Relaxed surfaces of KInS2 (C2/c)

Miller indices refer to the conventional cell with roughly a = 10.9 Å, b = 10.9 Å, c = 14.5 Å, beta = 96.5°. A slab's termination, or an adsorbate's site, needn't be the most stable one. Unless it was free, the lattice is the bulk crystal's, which may come from another functional.

A (001) slab (8 In, 8 K and 16 S atoms), relaxed in r2SCAN+rVV10:
32
Lattice="7.6881 0 0 -0.0001 7.6881 0 0 0 28.6254" pbc="T T F"
S 6.324 1.759 7.66
S 6.387 5.649 7.675
K 3.092 5.651 8.746
K 3.12 1.768 8.793
In 6.64 3.691 9.106
In 6.641 7.562 9.171
S 1.059 3.765 10.416
S 1.043 7.489 10.521
S 4.712 3.804 10.685
S 4.731 7.443 10.785
In 0.964 1.817 11.953
In 4.817 1.809 12.118
K 6.752 5.534 12.514
K 2.844 5.548 12.61
S 6.791 1.972 13.545
S 2.832 1.927 13.555
S 0.897 5.716 15.08
S 4.856 5.761 15.07
K 4.844 2.14 16.015
K 0.936 2.154 16.111
In 2.871 5.88 16.507
In 6.724 5.871 16.672
S 2.957 0.245 17.84
S 2.977 3.884 17.941
S 6.645 0.199 18.104
S 6.629 3.923 18.21
In 1.047 0.126 19.454
In 1.048 3.997 19.519
K 4.568 5.92 19.833
K 4.596 2.037 19.879
S 1.301 2.039 20.95
S 1.364 5.929 20.965

A (110) slab (16 In, 16 K and 32 S atoms), relaxed in r2SCAN+rVV10:
64
Lattice="7.6881 0 0 -1.4487 14.5454 0 0 0 32.3094" pbc="T T F"
S 3.822 4.48 7.741
S 0.325 4.584 7.699
In 5.944 3.466 8.093
S 6.133 1.399 9.325
K 1.951 2.233 9.372
In 0.22 5.702 9.886
In 4.015 5.671 9.89
S 5.957 7.149 10.267
S 2.128 7.177 10.334
K 3.718 13.475 11.092
S 0.641 14.237 11.069
K 0.186 9.424 11.241
K 4.085 9.232 11.444
In 6.023 2.612 11.501
S 0.325 4.043 11.719
S 3.981 3.976 11.696
S 2.212 11.216 12.82
S 5.895 11.391 12.797
In 0.26 12.814 12.92
S 6.079 0.97 13.316
K 2.118 1.916 13.309
K 5.998 5.721 13.687
K 2.151 5.762 13.74
S 0.19 8.178 14.325
S 4.096 8.175 14.481
In 2.123 9.641 14.721
In 6.006 9.736 14.661
K 3.918 12.937 15.021
S 0.487 13.933 15.125
In 5.999 2.269 15.416
S 4.027 3.776 15.417
S 0.332 3.68 15.484
S 5.908 10.866 16.826
S 2.213 10.77 16.893
In 0.241 12.276 16.894
S 5.752 0.613 17.184
K 2.321 1.608 17.289
In 0.234 4.81 17.649
In 4.117 4.905 17.588
S 2.144 6.371 17.829
S 6.049 6.367 17.985
K 0.242 8.824 18.622
K 4.089 8.783 18.569
K 4.121 12.629 19
S 0.16 13.575 18.993
In 5.979 1.732 19.389
S 0.344 3.154 19.513
S 4.027 3.329 19.489
S 5.914 10.502 20.59
S 2.258 10.569 20.613
In 0.216 11.934 20.809
K 2.155 5.314 20.865
K 6.054 5.122 21.069
S 5.598 0.308 21.24
K 2.522 1.07 21.217
S 0.283 7.396 22.042
S 4.112 7.368 21.976
In 6.019 8.843 22.423
In 2.224 8.874 22.42
K 4.288 12.312 22.937
S 0.106 13.147 22.985
In 0.296 11.079 24.217
S 5.914 9.961 24.61
S 2.417 10.065 24.569

A (001) slab (16 In, 16 K and 32 S atoms), relaxed in r2SCAN+rVV10 with the first 36 atoms held:
64
Lattice="7.6881 0 0 -0.0001 7.6881 0 0 0 43.0984" pbc="T T F"
S 2.864 1.865 13.593
S 6.751 1.895 13.609
S 0.937 5.793 15.017
S 4.824 5.823 15.032
K 4.816 2.256 16.015
K 0.954 2.266 16.054
In 2.868 5.981 16.485
In 6.736 5.977 16.545
S 2.946 0.332 17.823
S 6.654 0.31 17.931
S 2.964 4 17.931
S 6.631 4.018 18.039
In 0.987 0.228 19.317
In 0.982 4.096 19.377
K 4.708 2.148 19.847
K 4.698 6.01 19.808
S 1.14 2.14 20.83
S 1.171 6.027 20.845
S 5.068 0.213 22.253
S 5.099 4.099 22.269
K 1.542 0.229 23.291
K 1.531 4.091 23.251
In 5.257 2.144 23.722
In 5.253 6.012 23.782
S 7.296 2.221 25.06
S 3.275 2.24 25.167
S 7.274 5.93 25.167
S 3.294 5.907 25.275
In 3.372 0.258 26.613
In 7.191 0.262 26.553
K 5.286 3.973 27.044
K 1.424 3.984 27.084
S 1.416 0.416 28.066
S 5.302 0.447 28.082
S 7.176 4.344 29.49
S 3.375 4.375 29.505
S 6.36 2.248 7.684
S 6.444 6.001 7.712
K 3.105 2.228 8.827
K 3.07 6.003 8.784
In 6.663 0.3 9.105
In 6.66 4.104 9.237
S 1.063 0.234 10.439
S 1.038 4.169 10.63
S 4.717 0.186 10.652
S 4.735 4.221 10.838
In 0.955 2.137 12.043
In 4.817 2.147 12.135
K 6.747 6.201 12.521
K 2.854 6.207 12.597
K 3.385 0.032 30.502
K 7.18 0.038 30.577
In 1.422 4.092 30.963
In 5.284 4.102 31.055
S 1.505 2.018 32.26
S 1.522 6.053 32.446
S 5.202 2.07 32.468
S 5.177 6.005 32.659
In 7.267 2.135 33.862
In 7.265 5.94 33.993
K 3.169 0.236 34.315
K 3.135 4.012 34.272
S 7.483 0.238 35.386
S 7.567 3.991 35.414

A (110) slab (24 In, 24 K and 48 S atoms), relaxed in r2SCAN+rVV10 with the first 38 atoms held:
96
Lattice="7.6881 0 0 -1.4487 14.5454 0 0 0 39.9593" pbc="T T F"
In 5.977 2.316 15.43
S 0.31 3.703 15.486
S 4.018 3.813 15.474
S 2.221 10.733 16.835
S 5.93 10.842 16.823
In 0.262 12.229 16.879
S 5.793 0.607 17.157
K 2.266 1.638 17.277
In 0.228 4.881 17.635
In 4.096 4.941 17.637
S 2.14 6.371 17.939
S 6.027 6.384 17.97
K 4.091 8.742 18.569
K 0.229 8.78 18.583
K 3.984 12.566 18.843
S 0.416 13.544 18.933
In 5.981 1.876 19.225
S 0.332 3.2 19.435
S 4 3.305 19.464
S 2.24 10.475 20.495
S 5.907 10.58 20.524
In 0.258 11.904 20.735
S 5.823 0.236 21.026
K 2.256 1.214 21.116
K 2.148 5.038 21.391
K 6.01 5 21.376
S 0.213 7.396 21.989
S 4.099 7.409 22.021
In 2.143 8.839 22.323
In 6.012 8.899 22.324
K 3.973 12.142 22.682
S 0.446 13.173 22.802
In 5.977 1.551 23.08
S 0.31 2.938 23.136
S 4.018 3.047 23.124
S 2.221 9.967 24.485
S 5.929 10.076 24.473
In 0.262 11.463 24.529
S 3.811 4.475 7.735
S 0.317 4.577 7.691
In 5.934 3.463 8.088
S 6.12 1.4 9.33
K 1.945 2.234 9.372
In 0.215 5.698 9.878
In 4.006 5.674 9.881
S 5.953 7.152 10.235
S 2.118 7.182 10.319
K 3.719 13.491 11.091
S 0.642 14.249 11.068
K 0.175 9.426 11.212
K 4.089 9.238 11.406
In 6.014 2.617 11.503
S 0.321 4.041 11.713
S 3.976 3.989 11.695
S 2.208 11.211 12.775
S 5.894 11.391 12.789
In 0.261 12.816 12.911
S 6.019 0.998 13.338
K 2.136 1.921 13.324
K 5.992 5.714 13.686
K 2.148 5.755 13.723
S 0.186 8.165 14.292
S 4.104 8.164 14.435
In 6.008 9.727 14.644
In 2.126 9.62 14.662
K 3.91 12.931 14.978
S 0.5 13.91 15.121
S 4.291 14.415 24.839
K 2.329 0.849 24.981
In 0.232 4.053 25.315
In 4.113 4.159 25.297
S 2.136 5.616 25.524
S 6.053 5.615 25.668
K 4.091 8.025 26.236
K 0.247 8.066 26.273
K 4.104 11.859 26.636
S 0.22 12.781 26.621
In 5.979 0.964 27.048
S 0.346 2.388 27.171
S 4.031 2.569 27.184
S 5.919 9.738 28.246
S 2.263 9.791 28.265
In 0.225 11.163 28.456
K 2.15 4.542 28.554
K 6.065 4.353 28.747
K 2.521 0.289 28.868
S 4.149 14.076 28.891
S 4.121 6.598 29.641
S 0.287 6.627 29.724
In 2.233 8.106 30.079
In 6.024 8.081 30.082
K 4.295 11.546 30.587
S 0.12 12.38 30.629
In 0.306 10.317 31.871
S 2.428 9.305 32.224
S 5.922 9.203 32.268
